Relaxed structures: P-3m1 SnS2(0001) on P-31m BaSb2O6(11-20)

9 cells of SnS2(0001) on 2 of BaSb2O6(11-20), with [2-1-10] along [1-101]; the film is strained by +4.8% and −3.3% in the plane and −0.4% along its normal. The learned potential PET-MAD placed the film on the substrate, for up to three pairs of terminations. DFT then relaxed up to 6 Å on each side of the interface, with the rest of the substrate held and the rest of the film rigid, and the same atoms of each slab alone.

The interface (14 Ba, 84 O, 72 S, 28 Sb and 36 Sn atoms), relaxed in r2SCAN+rVV10:
234
Lattice="5.7583 9.2031 0 -5.7583 9.2031 0 0 0 56" pbc="T T F"
O -1.79 7.436 7.471
O 3.968 7.436 7.471
O -1.783 10.968 7.474
O 3.975 10.968 7.474
O -1.235 4.601 8.29
O -1.235 13.804 8.29
Ba -0.139 9.2 8.499
Ba 5.619 9.2 8.499
Sb -2.465 6.137 8.599
Sb 3.294 6.137 8.599
Sb -2.463 12.266 8.6
Sb 3.295 12.266 8.6
O 2.006 4.6 8.672
O 2.006 13.803 8.672
O -3.894 7.271 9.537
O 1.864 7.271 9.537
O -3.894 11.135 9.538
O 1.864 11.135 9.538
O -1.61 2.797 10.347
O -1.61 6.406 10.344
O -1.61 12 10.347
O -1.61 15.609 10.344
O -1.764 9.203 10.593
O 3.994 9.203 10.593
Ba 0.183 4.601 11.018
Ba 0.184 13.804 11.018
Sb -2.88 7.663 11.228
Sb 2.878 7.663 11.228
Sb -2.88 10.742 11.229
Sb 2.878 10.742 11.229
O -4.039 9.203 11.766
O 1.72 9.203 11.766
O 1.754 2.828 12.252
O 1.754 6.376 12.252
O 1.754 12.031 12.252
O 1.754 15.579 12.252
O -1.758 7.435 12.872
O 4 7.435 12.872
O -1.758 10.972 12.872
O 4 10.972 12.872
O -1.759 4.602 13.278
O -1.758 13.805 13.278
Ba 0 0 13.893
Sb -2.879 6.135 13.893
Sb 2.879 6.135 13.893
Ba 0 9.203 13.893
Sb -2.879 12.271 13.893
Sb 2.879 12.271 13.893
O 1.758 4.602 14.508
O 1.758 13.805 14.508
O -4 7.435 14.914
O 1.758 7.435 14.914
O -4 10.972 14.914
O 1.758 10.972 14.914
O -1.759 2.833 15.529
O -1.759 6.37 15.529
O -1.759 12.036 15.529
O -1.759 15.573 15.529
O -1.759 9.203 15.935
O 4 9.203 15.935
Ba 0 4.602 16.55
Sb -2.879 7.669 16.55
Sb 2.879 7.669 16.55
Sb -2.879 10.737 16.55
Sb 2.879 10.737 16.55
Ba 0 13.805 16.55
O -4 9.203 17.165
O 1.759 9.203 17.165
O 1.759 2.833 17.571
O 1.759 6.37 17.571
O 1.759 12.036 17.571
O 1.758 15.573 17.571
O -1.758 7.435 18.186
O 4 7.435 18.186
O -1.758 10.972 18.186
O 4 10.972 18.186
O -1.759 4.602 18.592
O -1.758 13.805 18.592
Ba 0 0 19.207
Sb -2.879 6.135 19.207
Sb 2.879 6.135 19.207
Ba 0 9.203 19.207
Sb -2.879 12.271 19.207
Sb 2.879 12.271 19.207
O 1.758 4.602 19.821
O 1.758 13.805 19.821
O -3.909 7.524 20.191
O 1.853 7.528 20.193
O -3.909 10.883 20.191
O 1.853 10.879 20.193
O -1.734 2.841 20.835
O -1.737 6.371 20.846
O -1.737 12.037 20.846
O -1.733 15.566 20.835
O -1.641 9.204 21.409
O 4.13 9.204 21.404
Sb -2.84 7.671 21.865
Sb 2.933 7.667 21.856
Sb -2.84 10.737 21.865
Sb 2.933 10.74 21.856
Ba -0.2 4.606 22.122
Ba -0.2 13.803 22.123
O -3.953 9.204 22.5
O 1.841 9.204 22.516
O 1.659 2.828 22.7
O 1.654 6.404 22.713
O 1.654 12.004 22.712
O 1.661 15.581 22.7
O 3.952 7.209 23.526
O 3.952 11.2 23.525
O -1.852 7.266 23.573
O -1.854 11.144 23.574
O -1.996 4.629 24.434
O -1.997 13.781 24.438
Sb -3.303 6.148 24.478
Sb 2.499 6.128 24.462
Ba -5.748 9.206 24.509
Ba 0.09 9.204 24.521
Sb -3.305 12.264 24.477
Sb 2.5 12.283 24.46
O 1.243 4.616 24.765
O 1.244 13.794 24.766
O -4.077 7.464 25.51
O 1.846 7.479 25.532
O -4.08 10.949 25.511
O 1.851 10.931 25.533
S -1.088 3.015 27.883
S -2.949 6.02 27.928
S -4.951 9.133 27.907
S 2.78 9.143 27.924
S -1.054 9.167 27.87
S -2.96 12.268 27.927
S 0.821 12.259 27.936
S -1.09 15.298 27.939
S 0.817 6.042 27.959
Sn 0.831 1.998 29.317
Sn -2.987 8.116 29.306
Sn 2.766 11.198 29.349
Sn -1.066 5.053 29.414
Sn 2.765 5.069 29.427
Sn 0.854 8.119 29.36
Sn 4.666 8.136 29.407
Sn -1.061 11.221 29.384
Sn 0.832 14.258 29.413
S 0.841 4 30.844
S -1.091 7.154 30.816
S -2.996 10.168 30.76
S 0.837 10.173 30.81
S 4.694 10.203 30.826
S 2.771 13.223 30.846
S 0.873 16.326 30.816
S 2.75 7.122 30.865
S -1.079 13.256 30.881
S -1.075 3.055 33.841
S -2.994 6.122 33.841
S 0.844 6.122 33.841
S -4.914 9.19 33.841
S -1.075 9.19 33.841
S 2.764 9.19 33.841
S -2.994 12.258 33.841
S 0.844 12.258 33.841
S -1.075 15.325 33.841
Sn 0.842 2.037 35.299
Sn -1.077 5.104 35.299
Sn 2.762 5.104 35.299
Sn -2.997 8.172 35.299
Sn 0.842 8.172 35.299
Sn 4.681 8.172 35.299
Sn -1.077 11.24 35.299
Sn 2.762 11.24 35.299
Sn 0.842 14.307 35.299
S 0.842 4.084 36.755
S -1.078 7.152 36.755
S 2.761 7.152 36.755
S -2.997 10.22 36.755
S 0.842 10.22 36.755
S 4.68 10.22 36.755
S -1.078 13.287 36.755
S 2.761 13.287 36.755
S 0.842 16.355 36.755
S -1.075 3.055 39.746
S -2.994 6.122 39.746
S 0.844 6.122 39.746
S -4.914 9.19 39.746
S -1.075 9.19 39.746
S 2.764 9.19 39.746
S -2.994 12.258 39.746
S 0.844 12.258 39.746
S -1.075 15.325 39.746
Sn 0.842 2.037 41.204
Sn -1.077 5.104 41.204
Sn 2.762 5.104 41.204
Sn -2.997 8.172 41.204
Sn 0.842 8.172 41.204
Sn 4.681 8.172 41.204
Sn -1.077 11.24 41.204
Sn 2.762 11.24 41.204
Sn 0.842 14.307 41.204
S 0.842 4.084 42.66
S -1.078 7.152 42.66
S 2.761 7.152 42.66
S -2.997 10.22 42.66
S 0.842 10.22 42.66
S 4.68 10.22 42.66
S -1.078 13.287 42.66
S 2.761 13.287 42.66
S 0.842 16.355 42.66
S -1.075 3.15 45.644
S -2.995 6.218 45.644
S 0.844 6.218 45.644
S -4.914 9.285 45.644
S -1.075 9.285 45.644
S 2.763 9.285 45.644
S -2.995 12.353 45.644
S 0.844 12.353 45.644
S -1.075 15.421 45.644
Sn 0.844 2.134 47.101
Sn -1.076 5.202 47.101
Sn 2.763 5.202 47.101
Sn -2.995 8.269 47.101
Sn 0.844 8.269 47.101
Sn 4.683 8.269 47.101
Sn -1.076 11.337 47.101
Sn 2.763 11.337 47.101
Sn 0.844 14.405 47.101
S 0.842 4.182 48.556
S -1.077 7.25 48.556
S 2.762 7.25 48.556
S -2.997 10.318 48.556
S 0.842 10.318 48.556
S 4.681 10.318 48.556
S -1.077 13.385 48.556
S 2.762 13.385 48.556
S 0.842 16.453 48.556

The strained slab of P-3m1 SnS2(0001) alone (72 S and 36 Sn atoms), relaxed in r2SCAN+rVV10:
108
Lattice="5.7583 9.2031 0 -5.7583 9.2031 0 0 0 34.56" pbc="T T F"
S -1.065 3.021 6.978
S -2.986 6.087 6.977
S 0.851 6.086 6.975
S -4.905 9.154 6.978
S -1.067 9.153 6.979
S 2.772 9.154 6.978
S -2.986 12.225 6.976
S 0.854 12.222 6.977
S -1.066 15.291 6.977
Sn 0.854 2.002 8.434
Sn -1.067 5.07 8.434
Sn 2.772 5.07 8.433
Sn -2.985 8.136 8.434
Sn 0.854 8.136 8.434
Sn 4.692 8.137 8.434
Sn -1.066 11.205 8.433
Sn 2.774 11.205 8.433
Sn 0.853 14.272 8.434
S 0.851 4.053 9.887
S -1.068 7.118 9.89
S 2.772 7.119 9.89
S -2.986 10.185 9.89
S 0.851 10.188 9.889
S 4.691 10.187 9.889
S -1.068 13.256 9.889
S 2.77 13.254 9.889
S 0.85 16.322 9.889
S -1.068 3.116 12.87
S -2.987 6.184 12.87
S 0.852 6.184 12.87
S -4.907 9.252 12.87
S -1.068 9.252 12.87
S 2.771 9.252 12.87
S -2.987 12.319 12.87
S 0.851 12.319 12.87
S -1.068 15.387 12.87
Sn 0.849 2.098 14.328
Sn -1.07 5.166 14.328
Sn 2.769 5.166 14.328
Sn -2.99 8.233 14.328
Sn 0.849 8.233 14.328
Sn 4.688 8.233 14.328
Sn -1.07 11.301 14.328
Sn 2.769 11.301 14.328
Sn 0.849 14.369 14.328
S 0.849 4.146 15.784
S -1.071 7.213 15.784
S 2.768 7.213 15.784
S -2.99 10.281 15.784
S 0.849 10.281 15.784
S 4.688 10.281 15.784
S -1.071 13.349 15.784
S 2.768 13.349 15.784
S 0.849 16.416 15.784
S -1.068 3.116 18.775
S -2.987 6.184 18.775
S 0.852 6.184 18.775
S -4.907 9.252 18.775
S -1.068 9.252 18.775
S 2.771 9.252 18.775
S -2.987 12.319 18.775
S 0.851 12.319 18.775
S -1.068 15.387 18.775
Sn 0.849 2.098 20.233
Sn -1.07 5.166 20.233
Sn 2.769 5.166 20.233
Sn -2.99 8.233 20.233
Sn 0.849 8.233 20.233
Sn 4.688 8.233 20.233
Sn -1.07 11.301 20.233
Sn 2.769 11.301 20.233
Sn 0.849 14.369 20.233
S 0.849 4.146 21.689
S -1.071 7.213 21.689
S 2.768 7.213 21.689
S -2.99 10.281 21.689
S 0.849 10.281 21.689
S 4.688 10.281 21.689
S -1.071 13.349 21.689
S 2.768 13.349 21.689
S 0.849 16.416 21.689
S -1.068 3.212 24.673
S -2.988 6.279 24.673
S 0.851 6.279 24.673
S -4.907 9.347 24.673
S -1.068 9.347 24.673
S 2.77 9.347 24.673
S -2.988 12.415 24.673
S 0.851 12.415 24.673
S -1.068 15.482 24.673
Sn 0.851 2.196 26.13
Sn -1.069 5.263 26.13
Sn 2.77 5.263 26.13
Sn -2.988 8.331 26.13
Sn 0.851 8.331 26.13
Sn 4.69 8.331 26.13
Sn -1.069 11.399 26.13
Sn 2.77 11.399 26.13
Sn 0.851 14.466 26.13
S 0.849 4.244 27.585
S -1.07 7.312 27.585
S 2.769 7.312 27.585
S -2.99 10.379 27.585
S 0.849 10.379 27.585
S 4.688 10.379 27.585
S -1.07 13.447 27.585
S 2.769 13.447 27.585
S 0.849 16.515 27.585
